Relaxed structures: ZnGaSnSb3

In ZnGaSnSb3, every Sb atom was replaced by As or Bi. Each began in the structure of ZnGaSnSb3, and the atoms and the lattice relaxed within its symmetry.

ZnGaSnSb3 (Imm2), relaxed in r2SCAN (our DFT code):
{"group": "Imm2", "cell": {"a": 4.431, "b": 4.453, "c": 18.698}, "sites": [["Ga", "2a", 0, 0, 0.6533], ["Sb", "2b", 0, 0.5, 0.075], ["Sb", "2b", 0, 0.5, 0.4231], ["Sb", "2b", 0, 0.5, 0.7353], ["Sn", "2a", 0, 0, 0.3303], ["Zn", "2a", 0, 0, 0.0002]]}

ZnGaSnSb3 (Imm2), relaxed in BEEF-vdW (VASP):
{"group": "Imm2", "cell": {"a": 4.525, "b": 4.549, "c": 19.058}, "sites": [["Ga", "2a", 0, 0, 0.6535], ["Sb", "2b", 0, 0.5, 0.0749], ["Sb", "2b", 0, 0.5, 0.423], ["Sb", "2b", 0, 0.5, 0.7355], ["Sn", "2a", 0, 0, 0.3303], ["Zn", "2a", 0, 0, 0.0001]]}

ZnGaSnSb3 (Imm2), relaxed in r2SCAN+D3(BJ) (our DFT code):
{"group": "Imm2", "cell": {"a": 4.405, "b": 4.426, "c": 18.603}, "sites": [["Ga", "2a", 0, 0, 0.6533], ["Sb", "2b", 0, 0.5, 0.0749], ["Sb", "2b", 0, 0.5, 0.4233], ["Sb", "2b", 0, 0.5, 0.7352], ["Sn", "2a", 0, 0, 0.3303], ["Zn", "2a", 0, 0, 0.0002]]}

ZnGaSnSb3 (Imm2), relaxed in HSE06 (our DFT code):
{"group": "Imm2", "cell": {"a": 4.435, "b": 4.458, "c": 18.732}, "sites": [["Ga", "2a", 0, 0, 0.6538], ["Sb", "2b", 0, 0.5, 0.0757], ["Sb", "2b", 0, 0.5, 0.4217], ["Sb", "2b", 0, 0.5, 0.7359], ["Sn", "2a", 0, 0, 0.33], ["Zn", "2a", 0, 0, 0.0001]]}

ZnGaSnSb3 (Imm2), relaxed in HISS (our DFT code):
{"group": "Imm2", "cell": {"a": 4.405, "b": 4.426, "c": 18.623}, "sites": [["Ga", "2a", 0, 0, 0.6539], ["Sb", "2b", 0, 0.5, 0.076], ["Sb", "2b", 0, 0.5, 0.4214], ["Sb", "2b", 0, 0.5, 0.736], ["Sn", "2a", 0, 0, 0.3298], ["Zn", "2a", 0, 0, 0.0001]]}

ZnGaSnSb3 (Imm2), relaxed in LDA (SIESTA):
{"group": "Imm2", "cell": {"a": 4.405, "b": 4.424, "c": 18.472}, "sites": [["Ga", "2a", 0, 0, 0.6533], ["Sb", "2b", 0, 0.5, 0.0746], ["Sb", "2b", 0, 0.5, 0.424], ["Sb", "2b", 0, 0.5, 0.7348], ["Sn", "2a", 0, 0, 0.3305], ["Zn", "2a", 0, 0, 0]]}

ZnGaSnAs3 (Imm2), relaxed in PBEsol (our DFT code):
{"group": "Imm2", "cell": {"a": 4.097, "b": 4.121, "c": 17.278}, "sites": [["As", "2b", 0, 0.5, 0.0753], ["As", "2b", 0, 0.5, 0.423], ["As", "2b", 0, 0.5, 0.735], ["Ga", "2a", 0, 0, 0.6526], ["Sn", "2a", 0, 0, 0.3305], ["Zn", "2a", 0, 0, 0.0008]]}

ZnGaSnAs3 (Imm2), relaxed in BEEF-vdW (VASP):
{"group": "Imm2", "cell": {"a": 4.189, "b": 4.216, "c": 17.712}, "sites": [["As", "2b", 0, 0.5, 0.076], ["As", "2b", 0, 0.5, 0.4217], ["As", "2b", 0, 0.5, 0.7354], ["Ga", "2a", 0, 0, 0.6529], ["Sn", "2a", 0, 0, 0.3302], ["Zn", "2a", 0, 0, 0.001]]}

ZnGaSnAs3 (Imm2), relaxed in HSE06 (our DFT code):
{"group": "Imm2", "cell": {"a": 4.113, "b": 4.138, "c": 17.436}, "sites": [["As", "2b", 0, 0.5, 0.0768], ["As", "2b", 0, 0.5, 0.4204], ["As", "2b", 0, 0.5, 0.7359], ["Ga", "2a", 0, 0, 0.6532], ["Sn", "2a", 0, 0, 0.3299], ["Zn", "2a", 0, 0, 0.001]]}

ZnGaSnAs3 (Imm2), relaxed in HISS (our DFT code):
{"group": "Imm2", "cell": {"a": 4.083, "b": 4.107, "c": 17.327}, "sites": [["As", "2b", 0, 0.5, 0.0772], ["As", "2b", 0, 0.5, 0.42], ["As", "2b", 0, 0.5, 0.7361], ["Ga", "2a", 0, 0, 0.6533], ["Sn", "2a", 0, 0, 0.3297], ["Zn", "2a", 0, 0, 0.001]]}

ZnGaSnAs3 (Imm2), relaxed in LDA (SIESTA):
{"group": "Imm2", "cell": {"a": 4.092, "b": 4.117, "c": 17.22}, "sites": [["As", "2b", 0, 0.5, 0.0755], ["As", "2b", 0, 0.5, 0.4232], ["As", "2b", 0, 0.5, 0.7346], ["Ga", "2a", 0, 0, 0.6526], ["Sn", "2a", 0, 0, 0.3305], ["Zn", "2a", 0, 0, 0.0008]]}

ZnGaSnBi3 (Imm2), relaxed in PBEsol (our DFT code):
{"group": "Imm2", "cell": {"a": 4.566, "b": 4.593, "c": 19.128}, "sites": [["Bi", "2b", 0, 0.5, 0.0736], ["Bi", "2b", 0, 0.5, 0.4246], ["Bi", "2b", 0, 0.5, 0.735], ["Ga", "2a", 0, 0, 0.6536], ["Sn", "2a", 0, 0, 0.3307], ["Zn", "2a", 0, 0, 0.9997]]}

ZnGaSnBi3 (Imm2), relaxed in BEEF-vdW (VASP):
{"group": "Imm2", "cell": {"a": 4.704, "b": 4.73, "c": 19.75}, "sites": [["Bi", "2b", 0, 0.5, 0.0743], ["Bi", "2b", 0, 0.5, 0.4233], ["Bi", "2b", 0, 0.5, 0.7358], ["Ga", "2a", 0, 0, 0.654], ["Sn", "2a", 0, 0, 0.3304], ["Zn", "2a", 0, 0, 0.9995]]}

ZnGaSnBi3 (Imm2), relaxed in r2SCAN+D3(BJ) (our DFT code):
{"group": "Imm2", "cell": {"a": 4.557, "b": 4.587, "c": 19.119}, "sites": [["Bi", "2b", 0, 0.5, 0.074], ["Bi", "2b", 0, 0.5, 0.4241], ["Bi", "2b", 0, 0.5, 0.735], ["Ga", "2a", 0, 0, 0.6536], ["Sn", "2a", 0, 0, 0.3306], ["Zn", "2a", 0, 0, 0.9999]]}

ZnGaSnBi3 (Imm2), relaxed in HSE06 (our DFT code):
{"group": "Imm2", "cell": {"a": 4.589, "b": 4.62, "c": 19.241}, "sites": [["Bi", "2b", 0, 0.5, 0.0748], ["Bi", "2b", 0, 0.5, 0.4227], ["Bi", "2b", 0, 0.5, 0.7357], ["Ga", "2a", 0, 0, 0.6539], ["Sn", "2a", 0, 0, 0.3302], ["Zn", "2a", 0, 0, 0.9998]]}

ZnGaSnBi3 (Imm2), relaxed in HISS (our DFT code):
{"group": "Imm2", "cell": {"a": 4.555, "b": 4.583, "c": 19.114}, "sites": [["Bi", "2b", 0, 0.5, 0.0751], ["Bi", "2b", 0, 0.5, 0.4224], ["Bi", "2b", 0, 0.5, 0.7358], ["Ga", "2a", 0, 0, 0.654], ["Sn", "2a", 0, 0, 0.3301], ["Zn", "2a", 0, 0, 0.9998]]}

ZnGaSnBi3 (Imm2), relaxed in LDA (SIESTA):
{"group": "Imm2", "cell": {"a": 4.554, "b": 4.577, "c": 19.015}, "sites": [["Bi", "2b", 0, 0.5, 0.0738], ["Bi", "2b", 0, 0.5, 0.4246], ["Bi", "2b", 0, 0.5, 0.735], ["Ga", "2a", 0, 0, 0.6537], ["Sn", "2a", 0, 0, 0.3306], ["Zn", "2a", 0, 0, 0.9996]]}

ZnGaSnBi3 (Imm2), held on the lattice of ZnGaSnSb3, relaxed in r2SCAN (our DFT code):
{"group": "Imm2", "cell": {"a": 4.431, "b": 4.453, "c": 18.699}, "sites": [["Bi", "2b", 0, 0.5, 0.074], ["Bi", "2b", 0, 0.5, 0.4247], ["Bi", "2b", 0, 0.5, 0.7345], ["Ga", "2a", 0, 0, 0.6535], ["Sn", "2a", 0, 0, 0.3305], ["Zn", "2a", 0, 0, 0]]}

ZnGaSnBi3 (Imm2), held on the lattice of ZnGaSnSb3, relaxed in PBEsol (our DFT code):
{"group": "Imm2", "cell": {"a": 4.414, "b": 4.435, "c": 18.57}, "sites": [["Bi", "2b", 0, 0.5, 0.0736], ["Bi", "2b", 0, 0.5, 0.4253], ["Bi", "2b", 0, 0.5, 0.7343], ["Ga", "2a", 0, 0, 0.6534], ["Sn", "2a", 0, 0, 0.3306], ["Zn", "2a", 0, 0, 0.9999]]}

ZnGaSnBi3 (Imm2), held on the lattice of ZnGaSnSb3, relaxed in BEEF-vdW (VASP):
{"group": "Imm2", "cell": {"a": 4.525, "b": 4.549, "c": 19.058}, "sites": [["Bi", "2b", 0, 0.5, 0.0741], ["Bi", "2b", 0, 0.5, 0.4243], ["Bi", "2b", 0, 0.5, 0.7348], ["Ga", "2a", 0, 0, 0.6538], ["Sn", "2a", 0, 0, 0.3304], ["Zn", "2a", 0, 0, 0.9998]]}

ZnGaSnBi3 (Imm2), held on the lattice of ZnGaSnSb3, relaxed in HSE06 (our DFT code):
{"group": "Imm2", "cell": {"a": 4.435, "b": 4.458, "c": 18.735}, "sites": [["Bi", "2b", 0, 0.5, 0.0746], ["Bi", "2b", 0, 0.5, 0.4235], ["Bi", "2b", 0, 0.5, 0.7351], ["Ga", "2a", 0, 0, 0.6538], ["Sn", "2a", 0, 0, 0.3302], ["Zn", "2a", 0, 0, 0.9999]]}

ZnGaSnBi3 (Imm2), held on the lattice of ZnGaSnSb3, relaxed in HISS (our DFT code):
{"group": "Imm2", "cell": {"a": 4.405, "b": 4.426, "c": 18.624}, "sites": [["Bi", "2b", 0, 0.5, 0.0749], ["Bi", "2b", 0, 0.5, 0.4232], ["Bi", "2b", 0, 0.5, 0.7352], ["Ga", "2a", 0, 0, 0.6539], ["Sn", "2a", 0, 0, 0.3301], ["Zn", "2a", 0, 0, 0.9999]]}

ZnGaSnBi3 (Imm2), held on the lattice of ZnGaSnSb3, relaxed in LDA (SIESTA):
{"group": "Imm2", "cell": {"a": 4.406, "b": 4.424, "c": 18.47}, "sites": [["Bi", "2b", 0, 0.5, 0.074], ["Bi", "2b", 0, 0.5, 0.4251], ["Bi", "2b", 0, 0.5, 0.7343], ["Ga", "2a", 0, 0, 0.6536], ["Sn", "2a", 0, 0, 0.3305], ["Zn", "2a", 0, 0, 0.9998]]}
